Relaxed surfaces of Ta2SbO6F3 (I222)

Miller indices refer to the conventional cell with roughly a = 10.6 Å, b = 18.2 Å, c = 7.5 Å. A slab's termination, or an adsorbate's site, needn't be the most stable one. Unless it was free, the lattice is the bulk crystal's, which may come from another functional.

A (011) slab (24 F, 48 O, 8 Sb and 16 Ta atoms), relaxed in PBEsol with the first 41 atoms held:
96
Lattice="10.616 0 0 -5.308 9.8783 0 0 0 28.8495" pbc="T T F"
F -3.842 8.513 11.849
O -1.991 3.952 11.916
O 1.991 3.951 11.918
F 3.807 8.556 11.863
Ta 10.541 0.103 12.344
O -1.429 9.835 12.418
O 1.298 9.792 12.396
Ta 5.233 1.161 12.826
O 9.187 1.308 12.752
O 1.298 1.351 12.774
F 3.807 2.587 13.307
F 6.774 2.63 13.321
O -1.991 7.191 13.254
O 1.991 7.192 13.252
Ta 1.765 2.998 13.558
Sb 8.736 3.025 13.571
O -0.01 3.488 13.852
O 5.308 9.038 14.015
F -2.443 4.784 14.413
F 2.443 4.842 14.437
O 5.308 0.877 14.723
O 0.01 6.156 14.952
Ta -1.765 6.711 15.09
Sb 1.88 6.683 15.079
F 3.842 7.14 15.18
F -3.807 7.18 15.201
O 2.096 2.299 15.305
O 8.52 2.296 15.311
O -1.298 8.432 15.694
O 1.429 8.478 15.709
Ta 5.383 8.53 15.865
Ta 0.075 9.62 16.268
O -3.879 9.672 16.424
O 4.01 9.719 16.439
O -2.096 5.976 16.821
O 2.096 5.973 16.828
F 6.809 1.092 16.932
F 3.842 1.132 16.953
Ta 8.851 1.561 17.043
Sb 1.88 1.589 17.054
O 0.01 2.116 17.181
F -2.269 8.992 6.49
F 9.844 0.964 7.434
O 5.302 3.769 7.874
O 0.003 8.905 8.002
Sb 1.925 9.411 8.033
F 1.6 0.37 8.136
Ta -1.729 9.517 8.2
O -1.983 5.338 8.414
O 1.897 5.384 8.425
O 4.051 1.375 8.568
O 6.771 1.384 8.568
Ta 0.138 1.531 9
Ta 5.464 2.57 9.21
O -1.203 2.748 9.4
O 1.526 2.698 9.401
O -2.21 8.728 9.817
O 2.153 8.839 9.866
F 6.917 3.841 9.964
F 3.906 4.002 10.017
Ta -1.749 4.511 9.977
Sb 1.981 4.496 10.082
O 0.066 5.023 10.235
O -0.039 0.345 10.391
F -2.467 6.348 10.848
F 2.537 6.329 10.854
O 5.289 2.051 11.142
O -0.016 7.683 11.263
Sb -1.875 8.107 11.611
Ta 1.768 8.146 11.604
O 5.319 7.48 17.45
F 2.453 3.436 17.597
F 8.086 3.463 17.6
O 0.054 9.136 18.173
O -0.078 4.733 18.304
Sb -1.997 5.197 18.573
Ta 1.737 5.172 18.662
F 6.687 5.647 18.764
F 3.7 5.798 18.832
O 8.585 1.081 18.87
O 2.088 1.203 18.921
O -1.542 6.918 19.439
O 1.202 6.869 19.422
Ta 5.138 7.155 19.426
Ta -0.146 8.111 19.688
O -4.06 8.418 19.925
O 3.834 8.4 19.962
O -1.912 4.142 20.131
O 1.919 4.163 20.122
F -1.606 9.42 20.34
Ta 1.719 0.228 20.466
Sb 8.693 0.333 20.647
O -0.007 0.787 20.829
O 5.322 6.128 20.893
F 0.687 8.785 21.25
F 2.343 0.584 22.192

A (011) slab (24 F, 48 O, 8 Sb and 16 Ta atoms), relaxed in PBEsol with the first 41 atoms held:
96
Lattice="10.616 0 0 -5.308 9.8783 0 0 0 28.8495" pbc="T T F"
F -3.842 8.513 11.849
O -1.991 3.952 11.916
O 1.991 3.951 11.918
F 3.807 8.556 11.863
Ta 10.541 0.103 12.344
O -1.429 9.835 12.418
O 1.298 9.792 12.396
Ta 5.233 1.161 12.826
O 9.187 1.308 12.752
O 1.298 1.351 12.774
F 3.807 2.587 13.307
F 6.774 2.63 13.321
O -1.991 7.191 13.254
O 1.991 7.192 13.252
Ta 1.765 2.998 13.558
Sb 8.736 3.025 13.571
O -0.01 3.488 13.852
O 5.308 9.038 14.015
F -2.443 4.784 14.413
F 2.443 4.842 14.437
O 5.308 0.877 14.723
O 0.01 6.156 14.952
Ta -1.765 6.711 15.09
Sb 1.88 6.683 15.079
F 3.842 7.14 15.18
F -3.807 7.18 15.201
O 2.096 2.299 15.305
O 8.52 2.296 15.311
O -1.298 8.432 15.694
O 1.429 8.478 15.709
Ta 5.383 8.53 15.865
Ta 0.075 9.62 16.268
O -3.879 9.672 16.424
O 4.01 9.719 16.439
O -2.096 5.976 16.821
O 2.096 5.973 16.828
F 6.809 1.092 16.932
F 3.842 1.132 16.953
Ta 8.851 1.561 17.043
Sb 1.88 1.589 17.054
O 0.01 2.116 17.181
F -2.263 8.99 6.495
F 9.836 0.962 7.432
O 5.319 3.796 7.882
O 0.003 8.914 8.009
Sb 1.924 9.424 8.037
F 1.596 0.368 8.129
Ta -1.728 9.53 8.201
O -2.025 5.313 8.422
O 2.029 5.356 8.401
O 4.05 1.394 8.55
O 6.767 1.394 8.574
Ta 0.134 1.526 8.997
Ta 5.461 2.582 9.217
O -1.206 2.738 9.409
O 1.52 2.701 9.383
O -2.207 8.745 9.821
O 2.155 8.846 9.868
F 6.916 3.827 9.982
F 3.908 3.97 10.04
Ta -1.739 4.503 9.991
Sb 1.978 4.494 10.077
O 0.072 5.017 10.226
O -0.033 0.342 10.391
F 2.526 6.333 10.843
F -2.461 6.354 10.841
O 5.293 2.04 11.138
O -0.016 7.685 11.261
Sb -1.874 8.109 11.611
Ta 1.768 8.146 11.603
O 5.314 7.484 17.452
F 2.453 3.433 17.598
F 8.091 3.46 17.606
O 0.053 9.134 18.174
O -0.082 4.742 18.296
Sb -1.993 5.198 18.576
Ta 1.729 5.177 18.65
F 6.684 5.668 18.753
F 3.702 5.801 18.828
O 8.585 1.078 18.869
O 2.086 1.194 18.92
O 1.205 6.87 19.425
Ta 5.14 7.144 19.425
O -1.537 6.915 19.45
Ta -0.144 8.113 19.692
O -4.057 8.406 19.935
O 3.838 8.394 19.956
O -1.984 4.153 20.145
O 1.935 4.165 20.111
F -1.603 9.421 20.343
Ta 1.719 0.221 20.466
Sb 8.693 0.323 20.644
O -0.007 0.781 20.828
O 5.317 6.116 20.898
F 0.692 8.787 21.252
F 2.34 0.58 22.192

A (101) slab (24 F, 48 O, 8 Sb and 16 Ta atoms), relaxed in PBEsol with the first 50 atoms held:
96
Lattice="11.2141 0 0 -3.6601 10.6 0 0 0 29.6052" pbc="T T F"
O 7.895 5.005 11.731
O 2.154 9.097 11.731
F 3.047 4.329 11.941
Ta 4.35 2.644 12.244
Sb 1.158 5.034 12.178
O 5.58 1.231 12.435
O -0.636 5.789 12.356
F 8.417 7.53 12.462
F 4.392 10.366 12.485
O 10.093 1.446 12.884
O -1.928 10.011 12.883
Ta 8.931 5.665 13.206
O 3.078 1.834 13.34
O 0.737 3.521 13.329
Ta 2.369 10.191 13.293
O 5.123 3.762 13.587
O 1.886 6.073 13.593
O 9.328 3.952 13.937
O 0.667 9.99 14.01
F 6.977 5.587 14.182
F 2.95 8.42 14.199
Ta -0.591 2.631 14.286
Sb 2.601 0.241 14.354
O 6.896 0.402 14.803
F 0.785 1.048 14.768
F 4.29 5.967 14.837
O -1.871 6.649 14.803
Sb 5.646 4.514 15.251
Ta 2.345 6.751 15.319
F 9.243 1.515 15.406
F -1.639 9.232 15.424
O 7.014 3.16 15.595
O 0.674 7.544 15.668
O 3.141 0.981 16.018
O -0.1 3.286 16.012
Ta 7.379 1.485 16.312
O 4.296 3.543 16.265
O 1.937 5.205 16.276
Ta -1.075 7.36 16.399
O 6.147 5.606 16.723
O 3.292 7.639 16.721
F 8.208 7.237 17.143
F 4.214 10.116 17.12
O 5.682 1.375 17.17
O -0.655 5.763 17.249
Ta 3.946 2.076 17.361
Sb 0.644 4.313 17.427
F 1.927 2.758 17.664
O 8.344 2.046 17.874
O -0.789 8.554 17.874
O -0.09 4.209 7.714
F 1.2 2.019 8.593
F 6.719 5.042 8.837
Sb 3.254 0.953 9.006
F 2.758 7.936 8.953
Ta -0.189 3.276 9.161
O 1.039 10.133 9.415
O 9.219 3.914 9.612
O 10.184 1.39 9.729
O -0.25 7.562 9.657
O 7.194 2.102 9.789
O 8.081 8.081 9.93
O -1.692 10.486 10.009
Ta 1.406 8.493 10.106
Ta 7.487 4.036 10.178
O 3.678 2.067 10.562
O 0.752 4.085 10.57
F 5.611 3.816 11.016
F 1.807 6.494 10.995
O -0.477 8.185 10.98
O 7.689 2.035 11.145
Ta -2.292 9.073 11.087
Sb 9.352 0.823 11.302
F 6.73 9.775 11.374
Ta 6.701 6.272 18.313
O 5.725 7.875 18.312
Sb 3.854 8.568 18.386
F -0.671 3.242 18.502
O 2.061 9.441 18.541
F 3.42 0.485 18.563
O 8.243 5.083 18.823
O 4.33 2.911 19.019
O 1.19 4.867 19.139
Ta 0.366 9.189 19.208
Ta 8.569 3.292 19.276
O 5.699 5.34 19.532
O 3.375 7.3 19.746
F 4.485 9.831 19.651
O 0.606 7.509 19.87
O 6.961 2.92 20.021
Ta 1.942 6.171 20.372
Sb 5.151 3.686 20.601
F 3.308 4.73 20.707
F 9.559 3.022 20.83
F -0.092 9.971 20.85
O 1.553 6.186 22.059

A (011) slab (48 F, 96 O, 16 Sb and 32 Ta atoms), relaxed in PBEsol with the first 68 atoms held:
192
Lattice="11.2141 0 0 1.1644 18.7029 0 0 0 28.4919" pbc="T T F"
Ta 3.069 3.652 11.741
Ta 9.258 13.004 11.741
Sb 4.819 0.455 11.752
Sb 11.008 9.807 11.752
O 4.398 2.352 11.879
O 10.587 11.704 11.879
O 0.341 0.183 12.108
O 6.531 9.535 12.108
F 6.707 0.831 12.394
F 4.445 5.162 12.418
F 1.682 10.182 12.394
F 10.634 14.513 12.418
O 10.556 5.672 12.816
O 5.531 15.023 12.816
O 6.738 3.632 12.979
O 1.714 12.983 12.979
Ta 8.01 2.301 13.273
Sb 6.261 5.498 13.26
Ta 2.986 11.652 13.273
Sb 1.236 14.85 13.26
F 9.339 0.697 13.524
F 5.681 7.414 13.51
F 4.314 10.048 13.524
F 11.87 16.765 13.51
O 4.423 0.116 13.579
O 2.539 3.624 13.577
O 10.612 9.468 13.579
O 8.728 12.976 13.577
Ta 0.056 0.115 14.005
Ta 6.245 9.466 14.005
O 9.24 3.491 14.057
O 7.987 5.914 14.079
O 4.215 12.843 14.057
O 2.962 15.266 14.079
O 0.476 1.878 14.413
O 7.994 8.848 14.435
O 6.665 11.23 14.413
O 2.969 18.199 14.435
Ta 9.689 5.291 14.487
Ta 4.664 14.643 14.487
O 7.278 1.65 14.913
O 5.392 5.158 14.915
O 2.253 11.002 14.913
O 11.581 14.509 14.915
F 0.498 4.629 14.982
F 10.27 7.223 14.968
F 6.687 13.98 14.982
F 5.245 16.574 14.968
Sb 1.775 3.088 15.232
Ta 9.665 9.216 15.219
Sb 7.964 12.439 15.232
Ta 4.64 18.567 15.219
O 3.068 1.66 15.513
O 9.258 11.011 15.513
O 5.449 8.954 15.675
O 11.638 18.305 15.675
F 5.421 0.14 16.098
F 3.058 4.416 16.074
F 11.611 9.491 16.098
F 9.247 13.768 16.074
O 9.474 5.091 16.384
O 4.45 14.442 16.384
O 5.427 2.905 16.613
O 11.616 12.257 16.613
Sb 6.777 1.508 16.74
Sb 1.752 10.859 16.74
Ta 5.077 4.731 16.751
Ta 11.266 14.082 16.751
F 0.986 7.157 6.463
F 7.59 16.207 6.6
O 5.588 1.715 7.216
F 0.93 9.954 7.161
O 11.102 12.276 7.452
O 9.672 14.919 7.554
O 3.205 5.883 7.776
O 8.022 6.829 8.022
Ta 1.958 7.104 8.035
F 8.292 18.193 7.979
Ta 8.473 16.261 8.244
Sb 4.621 4.165 8.402
F 2.873 8.637 8.574
Ta 1.131 11.161 8.601
O 2.975 11.464 8.558
Sb 10.819 13.781 8.602
F 12.149 15.299 8.635
O 3.108 17.216 8.555
Ta 6.46 1.48 8.71
O 8.434 1.752 8.66
O 7.748 10.326 8.804
O 2.96 18.586 8.789
F 5.724 5.78 9.003
O 3.281 14.122 9.086
O 8.306 4.417 9.251
F 5.457 11.259 9.283
O 0.911 6.514 9.417
O 7.178 15.758 9.412
F 9.833 16.853 9.409
O 5.978 3.085 9.504
F 10.891 1.584 9.641
Ta 7.689 6.221 9.611
O 0.892 12.781 9.671
Sb 9.328 2.947 9.833
Sb 4.114 12.497 9.76
Ta 2.692 15.796 9.835
O 5.473 0.368 9.97
O 3.538 4.287 10.016
O 0.625 10.023 9.986
O 9.573 13.863 10.009
F 6.994 8.084 10.098
O 10.785 4.129 10.341
F 1.531 17.39 10.315
O 9.466 6.564 10.417
O 5.602 13.611 10.363
Ta 7.67 9.967 10.505
Ta 1.343 0.594 10.578
O 4.413 16.039 10.567
O 1.838 2.387 10.997
Ta 11.05 5.893 10.987
O 9.36 9.283 10.993
O 8.006 11.805 11.143
Ta 6.065 15.272 11.056
O 4.137 18.687 11.253
O 3.623 11.788 11.43
O 8.822 2.298 11.525
O 6.889 5.888 11.526
O 1.894 15.2 11.455
F 11.66 7.892 11.638
F 1.717 5.238 11.655
F 7.892 14.639 11.711
F 6.621 17.205 11.729
F 4.461 6.717 16.84
F 2.987 9.245 16.824
F 10.631 16.118 16.784
F 9.211 18.592 16.79
O 1.1 2.693 17
O 9.244 8.533 16.982
O 7.3 12.162 17.006
O 4.134 18.13 17.03
O 8.198 2.787 17.234
O 1.732 14.512 17.328
O 3.079 12.032 17.424
O 6.796 5.049 17.546
Ta 4.963 8.648 17.465
Ta 11.119 17.986 17.469
Ta 8.593 4.47 17.912
O 10.255 1.054 17.954
O 5.239 10.36 18.033
F 10.713 4.219 18.146
O 6.589 7.92 18.122
Ta 3.415 13.806 18.054
O 1.521 17.375 18.195
O 4.194 4.639 18.449
O 6.443 0.954 18.519
O 1.185 10.21 18.511
F 5.372 13.322 18.467
O 10.434 14.233 18.5
Sb 8.364 8.516 18.626
Ta 0.249 2.384 18.666
F 3.691 16.02 18.703
Sb 3.303 17.949 18.711
O 9.991 11.493 18.808
F 8.699 6.522 18.907
Ta 6.454 11.625 18.856
O 3.85 1.956 18.966
O 3.874 8.086 19.069
O 10.077 17.31 19.09
F 7.699 15.617 19.155
O 1.296 0.919 19.322
O 7.657 10.136 19.27
F 1.62 3.563 19.677
O 8.964 3.697 19.687
O 2.931 13.721 19.728
Ta 4.99 0.724 19.792
F 1.041 7.514 19.843
O 9.906 8.819 19.773
Ta 11.084 10.312 19.827
F 7.942 12.924 19.818
O 10.033 2.83 19.94
Sb 9.886 13.129 19.916
O 4.701 18.087 19.984
Sb 3.732 3.678 20.076
Ta 8.957 16.462 20.252
Ta 2.806 7.534 20.444
O 5.725 11.644 20.43
F 7.41 17.744 20.387
O 3.152 5.82 20.713
O 9.577 14.774 20.915
O 10.864 11.952 21.065
O 5.283 1.682 21.227
F 0.979 9.802 21.285
F 9.312 17.207 21.923
F 3.287 8.366 22.026

A (130) slab (24 F, 48 O, 8 Sb and 16 Ta atoms), relaxed in PBEsol:
96
Lattice="7.5317 0 0 3.7658 18.3568 0 0 0 27.9279" pbc="T T F"
F 1.882 2.337 7.422
F 5.65 15.942 7.392
F 1.882 0.001 8.916
F 5.648 0.091 8.993
O 3.693 16.452 9.116
O 7.604 16.451 9.121
O 3.824 1.94 9.186
O 7.473 1.938 9.188
Ta 5.648 16.189 9.25
Sb 1.882 1.985 9.272
Ta 5.648 2.118 9.666
Ta 9.415 16.53 9.681
O 5.647 14.41 9.777
O 1.882 3.864 9.861
O 5.648 3.956 9.936
F 5.649 6.848 9.991
F 5.647 11.566 10.018
O 9.416 14.664 10.094
O 1.883 1.48 11.222
Sb 5.648 5.436 11.235
O 3.706 5.533 11.233
O 7.59 5.531 11.236
O 3.687 12.904 11.238
O 7.61 12.904 11.234
Sb 5.648 13.031 11.199
O 5.646 16.753 11.186
Ta 1.882 5.015 11.312
O 5.647 1.591 11.412
O 9.417 17.116 11.416
Ta 9.414 13.41 11.475
O 5.65 14.433 12.585
O 1.884 3.789 12.655
O 5.646 4.023 12.68
F 1.882 6.627 12.731
F 9.411 11.622 12.712
F 5.648 6.75 12.771
F 5.651 11.775 12.781
O 9.412 14.608 12.846
Ta 1.882 1.878 13.024
Ta 5.648 16.253 12.962
Ta 5.648 2.266 13.225
O 3.78 16.505 13.345
O 7.517 16.51 13.34
Sb 9.414 16.537 13.285
O 3.771 1.909 13.386
O 7.525 1.911 13.384
F 5.646 18.322 13.599
F 5.65 0.071 13.872
F 9.416 9.199 14.056
F 5.646 9.305 14.328
O 3.76 7.359 14.544
O 7.537 7.362 14.542
O 3.78 11.122 14.583
O 7.517 11.117 14.587
Sb 9.414 11.09 14.643
Ta 1.882 7.004 14.703
Ta 5.648 7.392 14.904
Ta 5.648 11.374 14.966
O 9.412 13.019 15.082
F 5.651 15.852 15.147
F 1.882 2.52 15.157
F 5.648 2.644 15.197
O 1.881 5.247 15.248
F 9.411 16.005 15.216
O 5.65 5.482 15.272
O 5.65 13.194 15.343
O 1.882 7.679 16.516
O 9.417 10.511 16.512
Ta 9.414 14.217 16.453
Ta 5.648 4.255 16.616
O 3.824 3.739 16.692
O 7.472 3.737 16.695
Sb 1.882 3.835 16.693
O 5.649 7.791 16.706
O 5.646 10.874 16.742
Sb 5.648 14.596 16.729
O 3.687 14.723 16.69
O 7.61 14.723 16.694
O 9.416 12.963 17.834
F 1.884 2.422 17.937
F 5.647 16.061 17.91
O 1.883 5.314 17.992
O 5.648 5.406 18.067
Ta 9.415 11.097 18.247
O 5.647 13.217 18.151
Ta 1.882 7.152 18.262
O 3.707 7.332 18.74
Sb 5.648 7.285 18.656
O 7.59 7.331 18.742
Ta 5.648 11.438 18.678
O 3.693 11.175 18.812
O 7.604 11.176 18.807
F 9.414 9.179 18.935
F 5.648 9.269 19.012
F 5.647 6.933 20.506
F 5.65 11.685 20.536
